Relaxed structures: F-43m ZnSe(100) on P4/nmm LaCuOSe(102)

6 cells of ZnSe(100) on 2 of LaCuOSe(102), with [011] along [010]; the film is strained by +1.3% and −0.5% in the plane and −0.4% along its normal. The learned potential PET-MAD placed the film on the substrate, for up to three pairs of terminations. DFT then relaxed up to 6 Å on each side of the interface, with the rest of the substrate held and the rest of the film rigid, and the same atoms of each slab alone.

The interface (28 Cu, 28 La, 28 O, 70 Se and 42 Zn atoms), relaxed in r2SCAN+rVV10:
196
Lattice="-8.0851 0 0 -4.0426 -11.9122 0 0 0 51.84" pbc="T T F"
O -8.085 -10.513 6.657
O -4.043 -10.513 6.657
Se -8.086 -2.017 7.015
Se -4.043 -2.017 7.015
Cu -8.084 -4.402 7.175
Cu -4.041 -4.402 7.175
La -8.087 -8.292 7.333
La -4.044 -8.292 7.333
La -10.111 -11.425 7.405
La -6.068 -11.425 7.405
Se -6.064 -5.675 7.412
Se -2.022 -5.675 7.412
O -10.107 -9.166 8.1
O -6.065 -9.166 8.1
Cu -6.062 -3.044 8.1
Cu -2.02 -3.044 8.1
Cu -8.08 -1.849 9.48
Cu -4.037 -1.849 9.48
O -8.086 -7.809 9.583
O -4.043 -7.809 9.583
Se -8.084 -11.301 10.039
Se -4.041 -11.301 10.039
La -8.086 -5.504 10.206
La -4.044 -5.504 10.206
La -10.108 -8.705 10.454
La -6.066 -8.705 10.454
Se -6.061 -2.913 10.564
Se -2.019 -2.913 10.564
O -10.106 -6.419 11.037
O -6.064 -6.419 11.037
Cu -6.061 -0.474 11.017
Cu -2.018 -0.474 11.017
Cu -8.085 -10.975 12.514
Cu -4.043 -10.975 12.514
O -8.085 -5.019 12.514
O -4.043 -5.019 12.514
Se -8.085 -8.524 13.001
Se -4.043 -8.524 13.001
La -8.085 -2.74 13.16
La -4.043 -2.74 13.16
La -6.064 -5.927 13.353
La -2.021 -5.927 13.353
Se -6.064 -0.143 13.512
Se -2.021 -0.143 13.512
Cu -10.106 -9.603 13.999
Cu -6.064 -9.603 13.999
O -6.064 -3.647 13.999
O -2.021 -3.647 13.999
Cu -8.085 -8.231 15.483
Cu -4.043 -8.231 15.483
O -8.085 -2.275 15.483
O -4.043 -2.275 15.483
Se -8.085 -5.78 15.97
Se -4.043 -5.78 15.97
La -8.085 -11.908 16.129
La -4.043 -11.908 16.129
La -6.064 -3.183 16.322
La -2.021 -3.183 16.322
Se -10.106 -9.311 16.481
Se -6.064 -9.311 16.481
Cu -10.106 -6.86 16.968
Cu -6.064 -6.86 16.968
O -6.064 -0.903 16.968
O -2.021 -0.903 16.968
O -8.085 -11.444 18.452
O -4.043 -11.444 18.452
Cu -8.085 -5.488 18.452
Cu -4.043 -5.488 18.452
Se -8.085 -3.036 18.939
Se -4.043 -3.036 18.939
La -8.085 -9.164 19.098
La -4.043 -9.164 19.098
La -6.064 -0.439 19.291
La -2.021 -0.439 19.291
Se -10.106 -6.567 19.45
Se -6.064 -6.567 19.45
O -10.106 -10.072 19.936
O -6.064 -10.072 19.936
Cu -6.064 -4.116 19.936
Cu -2.021 -4.116 19.936
O -8.085 -8.667 21.4
O -4.04 -8.668 21.4
Cu -8.045 -2.76 21.419
Cu -4.049 -2.763 21.418
Se -8.068 -0.316 21.877
Se -4.043 -0.32 21.882
La -8.065 -6.419 22.093
La -4.046 -6.42 22.092
La -6.064 -9.576 22.235
La -10.106 -9.616 22.257
Se -6.049 -3.857 22.431
Se -2.004 -3.782 22.456
O -10.1 -7.308 22.922
O -6.056 -7.306 22.96
Cu -6.057 -1.415 22.96
Cu -2.013 -1.288 22.974
Cu -8.065 -0.163 24.34
Cu -4.058 -0.157 24.354
O -8.057 -5.94 24.456
O -4.03 -5.938 24.455
Se -8.144 -9.501 24.837
Se -4.045 -9.488 24.839
La -8.098 -3.681 25.046
La -3.966 -3.681 25.04
Cu -6.095 -10.664 25.132
La -10.087 -6.971 25.223
La -6.043 -6.837 25.321
Se -6.042 -1.221 25.414
Cu -10.155 -10.73 25.515
Se -1.993 -1.134 25.491
O -1.987 -4.662 25.949
O -6.028 -4.476 25.916
Zn -6.007 -3.325 27.508
Zn -5.888 -11.326 27.566
Zn -1.959 -5.188 27.826
Se -3.93 -6.85 28.003
Se -8.061 -6.843 28
Se -11.752 -10.94 28.147
Se -8.111 -10.938 28.154
Se -8.197 -2.993 28.281
Se -3.805 -3 28.27
Zn -8.004 -8.886 29.474
Zn -3.873 -8.885 29.468
Zn -7.924 -5.033 29.667
Zn -4.031 -5.033 29.671
Zn -7.929 -0.908 29.657
Zn -3.925 -0.908 29.655
Se -9.982 -8.911 30.948
Se -5.937 -8.904 30.873
Se -1.93 -4.995 31.014
Se -5.929 -1.01 31.036
Se -1.887 -0.971 31.019
Se -5.974 -4.996 31.072
Zn -9.988 -10.885 32.396
Zn -5.946 -10.853 32.38
Zn -9.988 -6.991 32.42
Zn -5.945 -7.037 32.419
Zn -5.945 -2.972 32.444
Zn -1.902 -2.97 32.406
Se -7.967 -10.921 33.796
Se -3.924 -10.921 33.796
Se -7.967 -6.95 33.796
Se -3.924 -6.95 33.796
Se -7.967 -2.979 33.796
Se -3.924 -2.979 33.796
Zn -7.967 -8.935 35.218
Zn -3.925 -8.935 35.218
Zn -7.967 -4.965 35.218
Zn -3.925 -4.965 35.218
Zn -7.967 -0.994 35.218
Zn -3.925 -0.994 35.218
Se -9.988 -8.935 36.609
Se -5.946 -8.935 36.609
Se -5.946 -4.964 36.609
Se -1.903 -4.964 36.609
Se -5.946 -0.994 36.609
Se -1.903 -0.994 36.609
Zn -9.989 -10.921 38.031
Zn -5.946 -10.921 38.031
Zn -9.989 -6.95 38.031
Zn -5.946 -6.95 38.031
Zn -5.946 -2.979 38.031
Zn -1.903 -2.979 38.031
Se -7.967 -10.921 39.421
Se -3.924 -10.921 39.421
Se -7.967 -6.95 39.421
Se -3.924 -6.95 39.421
Se -7.967 -2.979 39.421
Se -3.924 -2.979 39.421
Zn -7.967 -8.935 40.843
Zn -3.925 -8.935 40.843
Zn -7.967 -4.965 40.843
Zn -3.925 -4.965 40.843
Zn -7.967 -0.994 40.843
Zn -3.925 -0.994 40.843
Se -9.977 -8.936 42.231
Se -5.958 -8.935 42.234
Se -5.935 -4.965 42.231
Se -1.915 -4.964 42.234
Se -5.958 -0.994 42.234
Se -1.892 -0.994 42.231
Zn -9.987 -10.919 43.671
Zn -5.945 -10.922 43.669
Zn -9.988 -6.951 43.669
Zn -5.944 -6.949 43.671
Zn -5.945 -2.98 43.669
Zn -1.902 -2.978 43.671
Se -7.965 -11.168 45.114
Se -3.925 -10.67 45.112
Se -3.923 -7.198 45.114
Se -7.968 -6.699 45.112
Se -7.965 -3.227 45.114
Se -3.925 -2.729 45.112
Zn -7.977 -8.934 45.241
Zn -3.935 -4.963 45.241
Zn -7.977 -0.992 45.241

The strained slab of F-43m ZnSe(100) alone (42 Se and 42 Zn atoms), relaxed in r2SCAN+rVV10:
84
Lattice="-8.0851 0 0 -4.0426 -11.9122 0 0 0 30.24" pbc="T T F"
Zn -5.93 -10.927 6.493
Zn -9.972 -6.955 6.492
Zn -5.929 -2.984 6.491
Se -11.765 -10.928 6.607
Se -8.179 -10.927 6.607
Se -7.722 -6.956 6.605
Se -4.136 -6.956 6.606
Se -8.178 -2.986 6.606
Se -3.679 -2.986 6.605
Zn -7.949 -8.941 8.078
Zn -3.906 -8.941 8.078
Zn -7.948 -4.971 8.078
Zn -3.907 -4.971 8.078
Zn -7.949 -1.001 8.079
Zn -3.906 -1.001 8.078
Se -5.927 -8.954 9.489
Se -9.97 -8.93 9.489
Se -5.927 -4.959 9.489
Se -1.884 -4.984 9.489
Se -5.927 -1.013 9.489
Se -1.885 -0.988 9.489
Zn -9.967 -10.928 10.902
Zn -5.924 -10.927 10.918
Zn -9.967 -6.956 10.918
Zn -5.924 -6.957 10.902
Zn -5.924 -2.986 10.918
Zn -1.882 -2.986 10.902
Se -7.945 -10.928 12.295
Se -3.903 -10.928 12.295
Se -7.945 -6.957 12.295
Se -3.903 -6.957 12.295
Se -7.945 -2.986 12.295
Se -3.903 -2.986 12.295
Zn -7.946 -8.943 13.717
Zn -3.903 -8.943 13.717
Zn -7.946 -4.972 13.717
Zn -3.903 -4.972 13.717
Zn -7.946 -1.001 13.717
Zn -3.903 -1.001 13.717
Se -9.967 -8.943 15.107
Se -5.924 -8.943 15.107
Se -5.924 -4.972 15.107
Se -1.882 -4.972 15.107
Se -5.924 -1.001 15.107
Se -1.882 -1.001 15.107
Zn -9.967 -10.928 16.529
Zn -5.925 -10.928 16.529
Zn -9.967 -6.957 16.529
Zn -5.925 -6.957 16.529
Zn -5.925 -2.987 16.529
Zn -1.882 -2.987 16.529
Se -7.945 -10.928 17.92
Se -3.903 -10.928 17.92
Se -7.945 -6.957 17.92
Se -3.903 -6.957 17.92
Se -7.945 -2.986 17.92
Se -3.903 -2.986 17.92
Zn -7.946 -8.943 19.341
Zn -3.903 -8.943 19.341
Zn -7.946 -4.972 19.341
Zn -3.903 -4.972 19.341
Zn -7.946 -1.001 19.341
Zn -3.903 -1.001 19.341
Se -9.956 -8.943 20.73
Se -5.936 -8.942 20.733
Se -5.913 -4.972 20.73
Se -1.894 -4.972 20.733
Se -5.936 -1.001 20.733
Se -1.871 -1.002 20.73
Zn -9.965 -10.927 22.17
Zn -5.924 -10.929 22.168
Zn -9.967 -6.958 22.168
Zn -5.923 -6.956 22.17
Zn -5.924 -2.988 22.168
Zn -1.88 -2.985 22.17
Se -7.944 -11.176 23.612
Se -3.904 -10.678 23.61
Se -3.901 -7.205 23.612
Se -7.946 -6.707 23.61
Se -7.944 -3.234 23.612
Se -3.904 -2.736 23.61
Zn -7.956 -8.941 23.739
Zn -3.913 -4.97 23.739
Zn -7.956 -0.999 23.739

The interface (28 Cu, 28 La, 28 O, 70 Se and 42 Zn atoms), relaxed in r2SCAN+rVV10:
196
Lattice="-8.0851 0 0 -4.0426 -11.9122 0 0 0 56" pbc="T T F"
O -8.085 -10.513 7.271
O -4.043 -10.513 7.271
Se -8.086 -2.017 7.629
Se -4.043 -2.017 7.629
Cu -8.084 -4.402 7.789
Cu -4.041 -4.402 7.789
La -8.087 -8.292 7.947
La -4.044 -8.292 7.947
La -10.111 -11.425 8.019
La -6.068 -11.425 8.019
Se -6.064 -5.675 8.026
Se -2.022 -5.675 8.026
O -10.107 -9.166 8.714
O -6.065 -9.166 8.714
Cu -6.062 -3.044 8.714
Cu -2.02 -3.044 8.714
Cu -8.08 -1.849 10.094
Cu -4.037 -1.849 10.094
O -8.086 -7.809 10.197
O -4.043 -7.809 10.197
Se -8.084 -11.301 10.653
Se -4.041 -11.301 10.653
La -8.086 -5.504 10.82
La -4.044 -5.504 10.82
La -10.108 -8.705 11.068
La -6.066 -8.705 11.068
Se -6.061 -2.913 11.179
Se -2.019 -2.913 11.179
Cu -6.061 -0.474 11.631
Cu -2.018 -0.474 11.631
O -10.106 -6.419 11.651
O -6.064 -6.419 11.651
Cu -8.085 -10.975 13.128
Cu -4.043 -10.975 13.128
O -8.085 -5.019 13.128
O -4.043 -5.019 13.128
Se -8.085 -8.524 13.615
Se -4.043 -8.524 13.615
La -8.085 -2.74 13.774
La -4.043 -2.74 13.774
La -6.064 -5.927 13.967
La -2.021 -5.927 13.967
Se -6.064 -0.143 14.126
Se -2.021 -0.143 14.126
Cu -10.106 -9.603 14.613
Cu -6.064 -9.603 14.613
O -6.064 -3.647 14.613
O -2.021 -3.647 14.613
Cu -8.085 -8.231 16.097
Cu -4.043 -8.231 16.097
O -8.085 -2.275 16.097
O -4.043 -2.275 16.097
Se -8.085 -5.78 16.584
Se -4.043 -5.78 16.584
La -8.085 -11.908 16.743
La -4.043 -11.908 16.743
La -6.064 -3.183 16.936
La -2.021 -3.183 16.936
Se -10.106 -9.311 17.095
Se -6.064 -9.311 17.095
Cu -10.106 -6.86 17.582
Cu -6.064 -6.86 17.582
O -6.064 -0.903 17.582
O -2.021 -0.903 17.582
O -8.085 -11.444 19.066
O -4.043 -11.444 19.066
Cu -8.085 -5.488 19.066
Cu -4.043 -5.488 19.066
Se -8.085 -3.036 19.553
Se -4.043 -3.036 19.553
La -8.085 -9.164 19.712
La -4.043 -9.164 19.712
La -6.064 -0.439 19.905
La -2.021 -0.439 19.905
Se -10.106 -6.567 20.064
Se -6.064 -6.567 20.064
O -10.106 -10.072 20.551
O -6.064 -10.072 20.551
Cu -6.064 -4.116 20.551
Cu -2.021 -4.116 20.551
O -8.085 -8.679 22.022
O -4.042 -8.685 22.03
Cu -8.08 -2.726 22.052
Cu -4.033 -2.733 22.05
Se -8.082 -0.294 22.514
Se -4.049 -0.297 22.495
La -4.042 -6.401 22.642
La -8.082 -6.408 22.675
La -10.106 -9.602 22.874
La -6.063 -9.602 22.874
Se -6.06 -3.818 23.032
Se -2.014 -3.825 23.027
O -10.11 -7.299 23.511
O -6.056 -7.302 23.511
Cu -6.08 -1.37 23.614
Cu -2.014 -1.377 23.579
O -8.076 -5.957 25.044
O -4.045 -5.955 24.988
Cu -4.059 -0.181 24.961
Cu -8.082 -0.141 25.015
Se -8.088 -9.415 25.511
Se -4.041 -9.504 25.654
La -8.062 -3.692 25.717
La -4.037 -3.693 25.67
La -10.125 -6.823 25.797
La -6.04 -6.826 25.802
Cu -10.063 -10.704 25.973
Cu -6.109 -10.699 25.956
Se -2.042 -1.164 26.031
Se -6.057 -1.173 26.076
O -2.044 -4.601 26.413
O -6.034 -4.595 26.451
Se -8.138 -10.931 28.558
Se -4.068 -7.022 28.57
Se -8.822 -3.01 28.755
Zn -8.171 -9.483 30.328
Zn -4.124 -8.584 30.291
Zn -4.071 -5.442 30.28
Zn -8.179 -4.54 30.349
Zn -8.119 -1.48 30.322
Zn -4.026 -0.538 30.283
Se -10.201 -8.991 31.612
Se -6.138 -8.973 31.606
Se -6.131 -5.008 31.558
Se -6.098 -1.063 31.565
Se -2.119 -5.054 31.668
Se -2.075 -1.016 31.659
Zn -10.225 -10.998 33.029
Zn -6.179 -6.987 33.036
Zn -6.127 -3.027 33.038
Zn -6.128 -10.957 33.077
Zn -10.193 -7.029 33.091
Zn -2.141 -3.022 33.052
Se -8.187 -10.969 34.422
Se -4.12 -10.973 34.449
Se -8.169 -7.005 34.442
Se -4.154 -7.005 34.436
Se -8.168 -3.037 34.417
Se -4.139 -3.033 34.445
Zn -8.175 -8.989 35.859
Zn -4.133 -8.989 35.859
Zn -8.175 -5.018 35.859
Zn -4.133 -5.018 35.859
Zn -8.175 -1.048 35.859
Zn -4.133 -1.048 35.859
Se -10.196 -8.989 37.249
Se -6.153 -8.989 37.249
Se -6.153 -5.018 37.249
Se -2.111 -5.018 37.249
Se -6.153 -1.048 37.249
Se -2.111 -1.048 37.249
Zn -10.197 -10.975 38.671
Zn -6.154 -10.975 38.671
Zn -10.197 -7.004 38.671
Zn -6.154 -7.004 38.671
Zn -6.154 -3.033 38.671
Zn -2.111 -3.033 38.671
Se -8.175 -10.974 40.062
Se -4.132 -10.974 40.062
Se -8.175 -7.004 40.062
Se -4.132 -7.004 40.062
Se -8.175 -3.033 40.062
Se -4.132 -3.033 40.062
Zn -8.175 -8.989 41.484
Zn -4.133 -8.989 41.484
Zn -8.175 -5.018 41.484
Zn -4.133 -5.018 41.484
Zn -8.175 -1.048 41.484
Zn -4.133 -1.048 41.484
Se -10.196 -8.989 42.874
Se -6.153 -8.989 42.874
Se -6.153 -5.018 42.874
Se -2.111 -5.018 42.874
Se -6.153 -1.048 42.874
Se -2.111 -1.048 42.874
Zn -10.194 -10.996 44.292
Zn -6.152 -10.953 44.29
Zn -10.195 -6.982 44.29
Zn -6.151 -7.025 44.292
Zn -2.109 -3.054 44.292
Zn -6.152 -3.011 44.29
Se -8.172 -10.971 45.7
Se -4.132 -10.97 45.698
Se -8.175 -6.999 45.698
Se -4.13 -7 45.7
Se -8.172 -3.03 45.7
Se -4.132 -3.028 45.698
Zn -8.683 -8.982 47.021
Zn -3.62 -8.985 47.025
Zn -7.662 -5.014 47.025
Zn -4.641 -5.011 47.021
Zn -3.62 -1.043 47.025
Zn -0.598 -1.04 47.021
Se -10.192 -9.002 48.742
Se -6.149 -5.032 48.742
Se -2.107 -1.061 48.742

The strained slab of F-43m ZnSe(100) alone (42 Se and 42 Zn atoms), relaxed in r2SCAN+rVV10:
84
Lattice="-8.0851 0 0 -4.0426 -11.9122 0 0 0 33.6" pbc="T T F"
Se -8.181 -10.983 6.706
Se -4.14 -7.012 6.706
Se -8.181 -3.042 6.706
Zn -8.176 -9.499 8.449
Zn -4.133 -5.528 8.45
Zn -8.178 -1.558 8.45
Zn -4.134 -8.495 8.45
Zn -8.176 -4.525 8.451
Zn -4.136 -0.554 8.451
Se -10.197 -8.996 9.75
Se -6.155 -8.997 9.751
Se -6.154 -5.026 9.751
Se -2.113 -5.026 9.751
Se -6.157 -1.056 9.751
Se -2.114 -1.055 9.751
Zn -10.222 -10.982 11.187
Zn -6.128 -10.982 11.187
Zn -10.17 -7.011 11.187
Zn -6.179 -7.011 11.187
Zn -6.127 -3.041 11.187
Zn -2.136 -3.04 11.187
Se -8.175 -10.982 12.561
Se -4.132 -10.982 12.583
Se -8.174 -7.012 12.583
Se -4.132 -7.012 12.561
Se -8.174 -3.041 12.561
Se -4.132 -3.041 12.583
Zn -8.172 -8.997 13.992
Zn -4.129 -8.997 13.992
Zn -8.172 -5.026 13.992
Zn -4.129 -5.026 13.992
Zn -8.172 -1.056 13.992
Zn -4.129 -1.056 13.992
Se -10.193 -8.997 15.382
Se -6.15 -8.997 15.382
Se -6.15 -5.026 15.382
Se -2.107 -5.026 15.382
Se -6.15 -1.056 15.382
Se -2.107 -1.056 15.382
Zn -10.193 -10.982 16.804
Zn -6.15 -10.982 16.804
Zn -10.193 -7.012 16.804
Zn -6.15 -7.012 16.804
Zn -6.15 -3.041 16.804
Zn -2.108 -3.041 16.804
Se -8.171 -10.982 18.195
Se -4.129 -10.982 18.195
Se -8.171 -7.012 18.195
Se -4.129 -7.012 18.195
Se -8.171 -3.041 18.195
Se -4.129 -3.041 18.195
Zn -8.172 -8.997 19.616
Zn -4.129 -8.997 19.616
Zn -8.172 -5.026 19.616
Zn -4.129 -5.026 19.616
Zn -8.172 -1.056 19.616
Zn -4.129 -1.056 19.616
Se -10.193 -8.997 21.007
Se -6.15 -8.997 21.007
Se -6.15 -5.026 21.007
Se -2.107 -5.026 21.007
Se -6.15 -1.056 21.007
Se -2.107 -1.056 21.007
Zn -10.19 -11.004 22.425
Zn -6.149 -10.961 22.423
Zn -10.191 -6.99 22.423
Zn -6.148 -7.033 22.425
Zn -2.105 -3.062 22.425
Zn -6.149 -3.019 22.423
Se -8.169 -10.979 23.833
Se -4.129 -10.978 23.831
Se -8.171 -7.007 23.831
Se -4.126 -7.009 23.833
Se -8.169 -3.038 23.833
Se -4.129 -3.036 23.831
Zn -8.68 -8.99 25.154
Zn -3.616 -8.992 25.158
Zn -7.659 -5.022 25.158
Zn -4.637 -5.019 25.154
Zn -3.616 -1.051 25.158
Zn -0.595 -1.048 25.154
Se -10.188 -9.011 26.875
Se -6.146 -5.04 26.875
Se -2.103 -1.069 26.875
